Relaxed structures from a DFT study of P at the Σ9 (221)[1-10] symmetric tilt grain boundary in fcc Ir

They can include metastable forms and reference structures, such as a clean host or a free molecule. Learned potentials proposed many of the starting structures, and made any amorphous part.

A periodic cell (Ir152P), relaxed in r2SCAN with the first 24 atoms held:
153
Lattice="5.4376 8.1564 0 -5.4376 8.1564 0 0 0 24.9579" pbc="T T T"
Ir -3.399 6.175 0.545
Ir -0.68 6.175 0.545
Ir 2.039 6.175 0.545
Ir -0.68 14.331 0.545
Ir -4.758 8.354 1.165
Ir -2.039 8.355 1.165
Ir 0.68 8.355 1.165
Ir 3.399 8.355 1.165
Ir -0.68 2.534 1.722
Ir -3.399 10.689 1.722
Ir -0.68 10.69 1.722
Ir 2.039 10.69 1.722
Ir -2.039 6.612 23.236
Ir 0.68 6.612 23.236
Ir 3.399 6.612 23.236
Ir 0.68 14.768 23.236
Ir -0.68 4.277 23.792
Ir 2.039 4.277 23.792
Ir -0.68 12.433 23.792
Ir 2.039 12.433 23.792
Ir 0.68 2.096 24.413
Ir -2.039 10.253 24.413
Ir 0.68 10.253 24.413
Ir 3.399 10.253 24.413
Ir -2.039 4.754 2.386
Ir 0.682 4.755 2.39
Ir -2.039 12.912 2.399
Ir 0.677 12.911 2.391
Ir -3.398 7.019 3.044
Ir -0.679 7.019 3.044
Ir 2.04 7.019 3.048
Ir -0.68 15.176 3.048
Ir 0.678 1.137 3.665
Ir -2.039 9.294 3.666
Ir 0.681 9.293 3.664
Ir 3.399 9.293 3.666
Ir -0.679 3.388 4.286
Ir 2.039 3.39 4.294
Ir -0.68 11.547 4.294
Ir 2.037 11.544 4.286
Ir -2.04 5.644 4.926
Ir 0.679 5.658 4.955
Ir 3.398 5.659 4.963
Ir 0.679 13.814 4.955
Ir -3.399 7.942 5.58
Ir -0.679 7.941 5.58
Ir 2.04 7.943 5.588
Ir 4.757 7.943 5.588
Ir 0.68 2.027 6.221
Ir -2.039 10.19 6.219
Ir 0.679 10.183 6.221
Ir 3.398 10.185 6.219
Ir -0.683 4.276 6.844
Ir 2.042 12.433 6.844
Ir 2.037 4.279 6.856
Ir -0.679 12.436 6.857
Ir -2.039 6.536 7.425
Ir 0.683 6.559 7.477
Ir 3.399 6.562 7.485
Ir 0.678 14.716 7.477
Ir -3.403 8.818 8.129
Ir -0.676 8.818 8.128
Ir 2.041 8.828 8.158
Ir 4.756 8.828 8.159
Ir 0.67 2.929 8.758
Ir -2.038 11.091 8.763
Ir 0.691 11.085 8.759
Ir 3.399 11.074 8.776
Ir -3.403 5.191 9.382
Ir -0.677 5.19 9.382
Ir 2.036 5.206 9.402
Ir -0.676 13.363 9.403
Ir -2.037 7.415 9.975
Ir -4.785 7.456 10.045
Ir 0.708 7.455 10.044
Ir 3.399 7.468 10.073
Ir -3.427 9.743 10.708
Ir -0.652 9.742 10.706
Ir -0.679 1.529 10.754
Ir 2.039 9.684 10.754
Ir -2.041 3.851 11.281
Ir 0.682 3.85 11.272
Ir 0.676 12.007 11.271
Ir -2.039 12.069 11.274
Ir -3.422 5.996 11.944
Ir -0.658 5.996 11.944
Ir 2.032 6.053 11.935
Ir -0.674 14.209 11.935
P -2.042 8.243 12.017
Ir 3.4 10.145 13.03
Ir 0.702 10.166 13.05
Ir 0.658 2.01 13.05
Ir -2.038 10.313 13.064
Ir -3.47 7.927 13.74
Ir -0.611 7.927 13.739
Ir 2.045 7.968 13.657
Ir 4.75 7.967 13.657
Ir -2.041 5.622 14.244
Ir 0.679 5.63 14.23
Ir 3.397 5.638 14.222
Ir 0.677 13.786 14.23
Ir -0.68 3.403 14.906
Ir 2.027 3.406 14.915
Ir -0.67 11.563 14.916
Ir 2.037 11.559 14.906
Ir 0.676 1.149 15.569
Ir -2.04 9.304 15.604
Ir 0.681 9.305 15.569
Ir 3.397 9.298 15.556
Ir -3.395 7.012 16.219
Ir -0.685 7.012 16.219
Ir 2.041 7.022 16.179
Ir -0.682 15.178 16.179
Ir -2.04 4.76 16.811
Ir 0.676 4.766 16.812
Ir -2.04 12.927 16.808
Ir 0.681 12.923 16.812
Ir -0.686 2.499 17.484
Ir -3.403 10.655 17.479
Ir -0.676 10.655 17.479
Ir 2.044 10.656 17.484
Ir -4.762 8.366 18.108
Ir -2.04 8.363 18.115
Ir 0.682 8.366 18.107
Ir 3.397 8.37 18.1
Ir 2.039 6.121 18.735
Ir -0.681 14.277 18.735
Ir -3.4 6.118 18.755
Ir -0.68 6.118 18.754
Ir -2.039 3.876 19.379
Ir 0.68 3.876 19.375
Ir -2.039 12.031 19.37
Ir 0.679 12.032 19.375
Ir -0.681 1.589 20
Ir -3.4 9.747 20
Ir -0.679 9.746 20
Ir 2.039 9.745 20
Ir -4.76 7.478 20.669
Ir -2.04 7.48 20.67
Ir 0.681 7.479 20.668
Ir 3.398 7.479 20.665
Ir -3.4 5.222 21.296
Ir -0.679 5.222 21.296
Ir 2.039 5.221 21.289
Ir -0.681 13.378 21.29
Ir 0.679 2.946 21.911
Ir -2.039 11.103 21.909
Ir 0.681 11.102 21.911
Ir 3.398 11.103 21.913
Ir -3.397 8.838 22.565
Ir -0.679 8.838 22.565
Ir 2.041 8.837 22.565
Ir 4.758 8.838 22.565

A periodic cell (Ir151P), relaxed in r2SCAN with the first 24 atoms held:
152
Lattice="5.4376 8.1564 0 -5.4376 8.1564 0 0 0 24.9579" pbc="T T T"
Ir -3.399 6.175 0.545
Ir -0.68 6.175 0.545
Ir 2.039 6.175 0.545
Ir -0.68 14.331 0.545
Ir -4.758 8.354 1.165
Ir -2.039 8.355 1.165
Ir 0.68 8.355 1.165
Ir 3.399 8.355 1.165
Ir -0.68 2.534 1.722
Ir -3.399 10.689 1.722
Ir -0.68 10.69 1.722
Ir 2.039 10.69 1.722
Ir -2.039 6.612 23.236
Ir 0.68 6.612 23.236
Ir 3.399 6.612 23.236
Ir 0.68 14.768 23.236
Ir -0.68 4.277 23.792
Ir 2.039 4.277 23.792
Ir -0.68 12.433 23.792
Ir 2.039 12.433 23.792
Ir 0.68 2.096 24.413
Ir -2.039 10.253 24.413
Ir 0.68 10.253 24.413
Ir 3.399 10.253 24.413
Ir -2.04 4.745 2.401
Ir 0.68 4.747 2.403
Ir -2.04 12.9 2.405
Ir 0.678 12.903 2.404
Ir -3.398 7.006 3.059
Ir -0.679 7.006 3.059
Ir 2.039 7.005 3.058
Ir -0.68 15.162 3.058
Ir 0.678 1.121 3.674
Ir -2.04 9.276 3.697
Ir 0.68 9.277 3.674
Ir 3.398 9.276 3.679
Ir -0.679 3.372 4.305
Ir 2.037 3.371 4.306
Ir -0.679 11.528 4.306
Ir 2.037 11.529 4.306
Ir -2.04 5.63 4.973
Ir 0.682 5.631 4.976
Ir 3.397 5.629 4.983
Ir 0.675 13.787 4.976
Ir -3.407 7.909 5.607
Ir -0.672 7.91 5.607
Ir 2.041 7.917 5.601
Ir 4.757 7.916 5.603
Ir 0.682 2.003 6.237
Ir -2.039 10.155 6.242
Ir 0.676 10.159 6.238
Ir 3.398 10.159 6.239
Ir -0.676 4.243 6.88
Ir 2.046 4.236 6.898
Ir -0.688 12.392 6.898
Ir 2.033 12.399 6.88
Ir -2.038 6.534 7.491
Ir 0.687 6.521 7.502
Ir 3.4 6.52 7.508
Ir 0.674 14.678 7.503
Ir -3.402 8.789 8.172
Ir -0.677 8.788 8.172
Ir 2.04 8.788 8.174
Ir 4.756 8.789 8.175
Ir 0.688 2.873 8.806
Ir 0.67 11.03 8.806
Ir 3.398 11.036 8.8
Ir -2.04 10.998 8.855
Ir 2.054 5.133 9.448
Ir -3.394 5.171 9.404
Ir -0.685 5.171 9.403
Ir -0.697 13.289 9.451
Ir -4.756 7.417 10.067
Ir -2.04 7.422 10.06
Ir 0.677 7.416 10.066
Ir 3.398 7.415 10.071
Ir -0.683 1.465 10.787
Ir -3.433 9.594 10.798
Ir -0.647 9.593 10.8
Ir 2.041 9.62 10.788
Ir 0.617 3.811 11.266
Ir -2.04 3.851 11.298
Ir 0.739 11.968 11.267
P -2.032 12.377 11.481
Ir -3.401 6.013 11.935
Ir -0.678 6.013 11.934
Ir 2.013 6.025 11.959
Ir -0.653 14.188 11.96
Ir -2.037 10.426 12.872
Ir 0.68 2.048 13.039
Ir 0.68 10.203 13.04
Ir 3.398 10.178 13.042
Ir -3.395 8.035 13.564
Ir -0.684 8.033 13.566
Ir 2.038 8.009 13.627
Ir 4.759 8.011 13.629
Ir -2.04 5.698 14.207
Ir 0.663 5.705 14.227
Ir 0.695 13.86 14.226
Ir 3.397 5.714 14.252
Ir -0.682 3.452 14.884
Ir 2.033 3.471 14.875
Ir -0.675 11.628 14.875
Ir 2.04 11.608 14.885
Ir 0.694 1.179 15.521
Ir 0.664 9.335 15.521
Ir 3.398 9.341 15.542
Ir -2.04 9.361 15.462
Ir -3.393 7.078 16.139
Ir -0.686 7.078 16.139
Ir 2.033 7.072 16.161
Ir -0.674 15.229 16.161
Ir -2.039 4.811 16.779
Ir 0.672 4.811 16.786
Ir -2.039 12.966 16.785
Ir 0.686 12.968 16.786
Ir -0.678 2.526 17.447
Ir -3.398 10.695 17.441
Ir -0.679 10.695 17.44
Ir 2.037 10.683 17.448
Ir -4.753 8.404 18.082
Ir -2.039 8.416 18.054
Ir 0.674 8.403 18.081
Ir 3.398 8.401 18.087
Ir -3.395 6.156 18.713
Ir -0.683 6.156 18.713
Ir 2.037 6.153 18.718
Ir -0.677 14.309 18.719
Ir -2.039 3.901 19.35
Ir 0.679 3.902 19.352
Ir -2.039 12.059 19.35
Ir 0.68 12.059 19.352
Ir -0.679 1.614 19.981
Ir -3.397 9.776 19.977
Ir -0.681 9.775 19.976
Ir 2.039 9.771 19.981
Ir -2.039 7.504 20.642
Ir -4.757 7.5 20.651
Ir 0.678 7.5 20.65
Ir 3.398 7.497 20.654
Ir -3.398 5.239 21.273
Ir -0.681 5.238 21.273
Ir 2.038 5.239 21.279
Ir -0.68 13.395 21.279
Ir 0.68 2.959 21.9
Ir -2.039 11.116 21.901
Ir 0.681 11.115 21.9
Ir 3.399 11.115 21.9
Ir -3.397 8.846 22.552
Ir -0.679 8.847 22.552
Ir 2.039 8.846 22.554
Ir 4.76 8.846 22.554

A periodic cell (Ir152P), relaxed in r2SCAN with the first 24 atoms held:
153
Lattice="5.4376 8.1564 0 -5.4376 8.1564 0 0 0 24.9579" pbc="T T T"
Ir -3.399 6.175 0.545
Ir -0.68 6.175 0.545
Ir 2.039 6.175 0.545
Ir -0.68 14.331 0.545
Ir -4.758 8.354 1.165
Ir -2.039 8.355 1.165
Ir 0.68 8.355 1.165
Ir 3.399 8.355 1.165
Ir -0.68 2.534 1.722
Ir -3.399 10.689 1.722
Ir -0.68 10.69 1.722
Ir 2.039 10.69 1.722
Ir -2.039 6.612 23.236
Ir 0.68 6.612 23.236
Ir 3.399 6.612 23.236
Ir 0.68 14.768 23.236
Ir -0.68 4.277 23.792
Ir 2.039 4.277 23.792
Ir -0.68 12.433 23.792
Ir 2.039 12.433 23.792
Ir 0.68 2.096 24.413
Ir -2.039 10.253 24.413
Ir 0.68 10.253 24.413
Ir 3.399 10.253 24.413
Ir -2.04 4.757 2.395
Ir 0.679 4.756 2.385
Ir -2.039 12.913 2.385
Ir 0.681 12.913 2.395
Ir -3.398 7.022 3.046
Ir -0.68 7.022 3.044
Ir 2.039 7.023 3.043
Ir -0.679 15.178 3.044
Ir 0.68 1.139 3.664
Ir -2.04 9.296 3.664
Ir 0.679 9.297 3.665
Ir 3.399 9.297 3.664
Ir -0.679 3.392 4.288
Ir 2.039 3.395 4.286
Ir -0.681 11.549 4.287
Ir 2.04 11.55 4.293
Ir 0.68 5.658 4.934
Ir 3.397 5.658 4.934
Ir -2.039 5.664 4.959
Ir 0.678 13.82 4.959
Ir -3.399 7.946 5.587
Ir -0.682 7.946 5.582
Ir 2.039 7.945 5.579
Ir 4.76 7.946 5.582
Ir 0.681 2.028 6.22
Ir -2.04 10.185 6.22
Ir 0.676 10.196 6.216
Ir 3.403 10.195 6.216
Ir -0.67 4.293 6.84
Ir -0.691 12.448 6.839
Ir 2.039 4.277 6.852
Ir 2.039 12.446 6.854
Ir -2.041 6.564 7.481
Ir 0.691 6.551 7.452
Ir 3.389 6.551 7.453
Ir 0.684 14.72 7.482
Ir -0.685 8.836 8.145
Ir 2.039 8.836 8.106
Ir 4.762 8.835 8.144
Ir -3.399 8.827 8.157
Ir 0.66 11.109 8.743
Ir 3.419 11.108 8.744
Ir 0.68 2.924 8.76
Ir -2.038 11.081 8.76
Ir -3.399 5.21 9.405
Ir -0.675 5.21 9.399
Ir 2.038 5.177 9.396
Ir -0.684 13.366 9.399
Ir 0.583 7.441 9.992
Ir 3.495 7.44 9.991
Ir -4.743 7.466 10.075
Ir -2.054 7.467 10.076
Ir -0.653 1.545 10.735
Ir -0.706 9.704 10.736
Ir 2.038 9.905 10.653
Ir -3.398 9.679 10.758
Ir 0.648 3.816 11.256
Ir -2.025 3.892 11.293
Ir -2.01 11.972 11.257
Ir 0.666 12.048 11.293
P 2.04 7.954 11.616
Ir -3.399 6.057 11.936
Ir -0.67 6.026 11.954
Ir -0.69 14.181 11.954
Ir 2.038 5.78 12.122
Ir 0.68 1.971 13.035
Ir -2.037 10.128 13.035
Ir 3.419 10.182 13.049
Ir 0.661 10.182 13.05
Ir -0.694 7.95 13.687
Ir 4.77 7.95 13.687
Ir -3.399 7.954 13.661
Ir 2.038 7.948 13.783
Ir -2.047 5.634 14.232
Ir 0.684 13.791 14.232
Ir 0.642 5.628 14.297
Ir 3.433 5.627 14.298
Ir -0.685 3.391 14.9
Ir 2.038 3.39 14.904
Ir -0.677 11.547 14.9
Ir 2.038 11.553 14.903
Ir 0.682 1.136 15.563
Ir -2.044 9.292 15.562
Ir 0.671 9.302 15.581
Ir 3.406 9.302 15.58
Ir -3.399 7.021 16.184
Ir -0.683 7.022 16.194
Ir 2.038 6.989 16.246
Ir -0.676 15.177 16.194
Ir 0.675 4.748 16.817
Ir -2.042 4.76 16.808
Ir -2.036 12.904 16.818
Ir 0.682 12.916 16.808
Ir -0.679 2.491 17.485
Ir -3.399 10.648 17.48
Ir -0.682 10.648 17.484
Ir 2.038 10.649 17.477
Ir -4.755 8.366 18.109
Ir -2.044 8.366 18.109
Ir 0.678 8.36 18.112
Ir 3.399 8.36 18.112
Ir -3.399 6.115 18.735
Ir -0.68 6.116 18.742
Ir -0.68 14.272 18.741
Ir 2.039 6.108 18.774
Ir -2.039 3.871 19.372
Ir 0.68 3.869 19.381
Ir -2.039 12.026 19.382
Ir 0.68 12.028 19.372
Ir -0.679 1.587 20.002
Ir -3.399 9.745 20.003
Ir -0.681 9.744 20.002
Ir 2.039 9.742 20
Ir -4.758 7.476 20.667
Ir -2.04 7.476 20.667
Ir 0.677 7.476 20.672
Ir 3.4 7.476 20.672
Ir -3.399 5.219 21.29
Ir -0.682 5.218 21.294
Ir 2.038 5.218 21.298
Ir -0.678 13.375 21.294
Ir 0.68 2.943 21.916
Ir -2.039 11.1 21.916
Ir 0.68 11.101 21.91
Ir 3.399 11.101 21.91
Ir -3.398 8.835 22.566
Ir -0.679 8.836 22.566
Ir 2.04 8.837 22.566
Ir 4.759 8.836 22.565

A periodic cell (Ir151P), relaxed in r2SCAN with the first 24 atoms held:
152
Lattice="5.4376 8.1564 0 -5.4376 8.1564 0 0 0 24.9579" pbc="T T T"
Ir -3.399 6.175 0.545
Ir -0.68 6.175 0.545
Ir 2.039 6.175 0.545
Ir -0.68 14.331 0.545
Ir -4.758 8.354 1.165
Ir -2.039 8.355 1.165
Ir 0.68 8.355 1.165
Ir 3.399 8.355 1.165
Ir -0.68 2.534 1.722
Ir -3.399 10.689 1.722
Ir -0.68 10.69 1.722
Ir 2.039 10.69 1.722
Ir -2.039 6.612 23.236
Ir 0.68 6.612 23.236
Ir 3.399 6.612 23.236
Ir 0.68 14.768 23.236
Ir -0.68 4.277 23.792
Ir 2.039 4.277 23.792
Ir -0.68 12.433 23.792
Ir 2.039 12.433 23.792
Ir 0.68 2.096 24.413
Ir -2.039 10.253 24.413
Ir 0.68 10.253 24.413
Ir 3.399 10.253 24.413
Ir -2.039 4.76 2.401
Ir 0.679 4.76 2.401
Ir -2.038 12.915 2.4
Ir 0.677 12.914 2.401
Ir -3.399 7.023 3.053
Ir -0.68 7.025 3.069
Ir 2.04 7.023 3.053
Ir -0.679 15.182 3.052
Ir 0.68 1.143 3.674
Ir -2.04 9.301 3.672
Ir 0.681 9.3 3.672
Ir 3.398 9.3 3.674
Ir -0.68 3.396 4.298
Ir 2.039 3.398 4.297
Ir -0.68 11.555 4.307
Ir 2.038 11.554 4.298
Ir -2.047 5.661 4.969
Ir 0.686 5.661 4.968
Ir 3.399 5.669 4.971
Ir 0.678 13.826 4.97
Ir -3.4 7.955 5.599
Ir -0.679 7.956 5.594
Ir 2.041 7.955 5.6
Ir 4.758 7.953 5.598
Ir 0.68 2.044 6.235
Ir -2.039 10.204 6.237
Ir 0.68 10.204 6.238
Ir 3.399 10.201 6.236
Ir -0.679 4.296 6.867
Ir 2.035 4.298 6.864
Ir -0.68 12.444 6.874
Ir 2.042 12.454 6.864
Ir -2.03 6.576 7.494
Ir 0.672 6.576 7.494
Ir 3.397 6.575 7.5
Ir 0.682 14.731 7.5
Ir -0.68 8.868 8.143
Ir 4.758 8.842 8.165
Ir -3.384 8.855 8.172
Ir 2.024 8.854 8.173
Ir 0.682 2.955 8.786
Ir -2.029 11.093 8.817
Ir 0.669 11.092 8.819
Ir 3.396 11.112 8.786
Ir -3.399 5.223 9.42
Ir -0.681 5.215 9.403
Ir 2.039 5.222 9.42
Ir -0.68 13.349 9.414
Ir -4.758 7.479 10.068
Ir -2.062 7.537 10.09
Ir 0.703 7.536 10.088
Ir 3.4 7.48 10.068
Ir -0.68 1.554 10.75
Ir -3.457 9.736 10.708
Ir 2.098 9.736 10.708
Ir -2.048 3.888 11.307
Ir 0.687 3.887 11.307
Ir -2.033 12.038 11.295
Ir 0.673 12.036 11.293
P -0.679 8.659 11.573
Ir -3.425 6.04 11.943
Ir -0.68 6.031 11.941
Ir 2.064 6.04 11.943
Ir -0.679 14.217 11.935
Ir 0.69 1.969 13.02
Ir -2.035 10.126 12.951
Ir 0.678 10.127 12.951
Ir 3.391 10.125 13.021
Ir -3.419 7.937 13.671
Ir -0.68 7.922 13.722
Ir 2.058 7.938 13.67
Ir 4.757 7.958 13.651
Ir -2.039 5.614 14.211
Ir 0.676 5.614 14.212
Ir 3.398 5.615 14.21
Ir 0.677 13.771 14.21
Ir -0.681 3.384 14.884
Ir 2.037 3.387 14.881
Ir -0.681 11.536 14.855
Ir 2.04 11.543 14.882
Ir 0.681 1.131 15.541
Ir -2.042 9.282 15.54
Ir 0.682 9.283 15.539
Ir 3.396 9.287 15.542
Ir -3.399 7.005 16.169
Ir -0.68 6.983 16.212
Ir 2.039 7.005 16.169
Ir -0.679 15.163 16.164
Ir -2.043 4.744 16.787
Ir 0.684 4.743 16.787
Ir -2.036 12.904 16.782
Ir 0.676 12.903 16.782
Ir -0.68 10.642 17.447
Ir -0.68 2.486 17.462
Ir -3.397 10.64 17.459
Ir 2.038 10.64 17.459
Ir -4.759 8.356 18.087
Ir -2.039 8.355 18.086
Ir 0.679 8.355 18.085
Ir 3.398 8.356 18.087
Ir -3.399 6.108 18.723
Ir -0.68 6.099 18.741
Ir 2.039 6.108 18.723
Ir -0.68 14.265 18.72
Ir -2.041 3.863 19.363
Ir 0.681 3.864 19.363
Ir -2.039 12.021 19.357
Ir 0.679 12.021 19.357
Ir -0.68 1.581 19.986
Ir -3.399 9.739 19.986
Ir -0.68 9.738 19.982
Ir 2.039 9.739 19.986
Ir -4.758 7.47 20.655
Ir -2.042 7.47 20.657
Ir 0.682 7.471 20.656
Ir 3.398 7.471 20.655
Ir -3.401 5.215 21.284
Ir -0.68 5.215 21.282
Ir 2.041 5.216 21.285
Ir -0.68 13.371 21.28
Ir 0.68 2.942 21.905
Ir -2.039 11.098 21.902
Ir 0.681 11.098 21.902
Ir 3.399 11.098 21.905
Ir -3.398 8.835 22.556
Ir -0.679 8.835 22.554
Ir 2.04 8.835 22.555
Ir 4.758 8.833 22.556

A periodic cell (Ir151P), relaxed in r2SCAN with the first 24 atoms held:
152
Lattice="5.4376 8.1564 0 -5.4376 8.1564 0 0 0 24.9579" pbc="T T T"
Ir -3.399 6.175 0.545
Ir -0.68 6.175 0.545
Ir 2.039 6.175 0.545
Ir -0.68 14.331 0.545
Ir -4.758 8.354 1.165
Ir -2.039 8.355 1.165
Ir 0.68 8.355 1.165
Ir 3.399 8.355 1.165
Ir -0.68 2.534 1.722
Ir -3.399 10.689 1.722
Ir -0.68 10.69 1.722
Ir 2.039 10.69 1.722
Ir -2.039 6.612 23.236
Ir 0.68 6.612 23.236
Ir 3.399 6.612 23.236
Ir 0.68 14.768 23.236
Ir -0.68 4.277 23.792
Ir 2.039 4.277 23.792
Ir -0.68 12.433 23.792
Ir 2.039 12.433 23.792
Ir 0.68 2.096 24.413
Ir -2.039 10.253 24.413
Ir 0.68 10.253 24.413
Ir 3.399 10.253 24.413
Ir -2.039 4.758 2.404
Ir 0.679 4.758 2.404
Ir -2.04 12.915 2.403
Ir 0.679 12.915 2.403
Ir -3.398 7.023 3.055
Ir -0.68 7.024 3.056
Ir 2.039 7.024 3.055
Ir -0.68 15.179 3.056
Ir 0.68 1.143 3.676
Ir -2.038 9.303 3.677
Ir 0.679 9.303 3.677
Ir 3.398 9.299 3.676
Ir -0.68 3.398 4.307
Ir 2.037 3.397 4.304
Ir -0.68 11.561 4.318
Ir 2.04 11.554 4.304
Ir -2.04 5.667 4.974
Ir 0.678 5.668 4.975
Ir 3.396 5.668 4.969
Ir 0.68 13.824 4.968
Ir 4.758 7.948 5.6
Ir -3.397 7.953 5.599
Ir -0.68 7.951 5.601
Ir 2.039 7.952 5.599
Ir 0.68 2.041 6.239
Ir -2.046 10.192 6.242
Ir 0.687 10.191 6.242
Ir 3.398 10.198 6.239
Ir -0.68 4.287 6.878
Ir 2.038 4.292 6.872
Ir -0.68 12.444 6.876
Ir 2.039 12.448 6.872
Ir -2.034 6.572 7.504
Ir 0.676 6.572 7.504
Ir 3.399 6.575 7.507
Ir 0.681 14.73 7.507
Ir -3.395 8.835 8.178
Ir -0.68 8.847 8.172
Ir 2.036 8.834 8.178
Ir 4.758 8.841 8.15
Ir 0.68 2.937 8.802
Ir -2.039 11.098 8.792
Ir 0.679 11.098 8.793
Ir 3.397 11.094 8.801
Ir -3.409 5.234 9.421
Ir -0.68 5.204 9.436
Ir 2.05 5.235 9.42
Ir -0.681 13.383 9.407
Ir -4.756 7.486 10.081
Ir -2.035 7.489 10.074
Ir 0.676 7.491 10.075
Ir 3.397 7.485 10.083
Ir -0.681 1.535 10.754
Ir -3.394 9.711 10.752
Ir -0.68 9.718 10.753
Ir 2.034 9.711 10.754
Ir -2.04 3.871 11.314
Ir 0.681 3.87 11.314
Ir -2.073 12.053 11.303
Ir 0.713 12.053 11.304
Ir -3.343 6.086 11.928
Ir -0.681 6.059 11.945
Ir 1.981 6.084 11.927
P -0.683 13.505 12.398
Ir 4.761 7.605 12.491
Ir 0.63 1.919 13.025
Ir -2.043 10.119 13.026
Ir 0.682 10.12 13.027
Ir 3.447 10.073 13.026
Ir -3.412 7.954 13.658
Ir -0.682 7.957 13.655
Ir 2.046 7.952 13.657
Ir -2.047 5.612 14.215
Ir 0.683 5.611 14.214
Ir 3.374 5.645 14.222
Ir 0.7 13.799 14.22
Ir -0.683 3.369 14.879
Ir 2.033 3.381 14.872
Ir -0.682 11.527 14.908
Ir 2.041 11.537 14.873
Ir 0.66 1.124 15.543
Ir -2.046 9.282 15.536
Ir 0.684 9.281 15.537
Ir 3.415 9.279 15.542
Ir -0.681 15.185 16.142
Ir -3.405 7.033 16.17
Ir -0.68 7.008 16.165
Ir 2.043 7.032 16.17
Ir -2.041 4.753 16.785
Ir 0.678 4.754 16.785
Ir -2.042 12.91 16.781
Ir 0.68 12.909 16.78
Ir -0.681 2.486 17.456
Ir -3.406 10.639 17.454
Ir -0.681 10.644 17.459
Ir 2.044 10.638 17.454
Ir -4.766 8.357 18.08
Ir -2.038 8.363 18.091
Ir 0.677 8.364 18.091
Ir 3.404 8.357 18.08
Ir -3.403 6.114 18.718
Ir -0.681 6.113 18.723
Ir 2.041 6.114 18.718
Ir -0.68 14.264 18.715
Ir -2.05 12.016 19.344
Ir 0.688 12.016 19.345
Ir -2.039 3.871 19.362
Ir 0.678 3.87 19.362
Ir -0.681 1.583 19.982
Ir -3.4 9.742 19.988
Ir -0.681 9.735 19.984
Ir 2.04 9.742 19.988
Ir -4.757 7.473 20.656
Ir -2.041 7.472 20.656
Ir 0.68 7.472 20.657
Ir 3.397 7.472 20.657
Ir -3.401 5.217 21.281
Ir -0.681 5.216 21.281
Ir 2.039 5.217 21.281
Ir -0.681 13.375 21.261
Ir 0.68 2.943 21.904
Ir -2.036 11.101 21.901
Ir 0.677 11.101 21.9
Ir 3.398 11.1 21.904
Ir -3.398 8.837 22.555
Ir -0.679 8.835 22.557
Ir 2.04 8.837 22.555
Ir 4.758 8.834 22.555
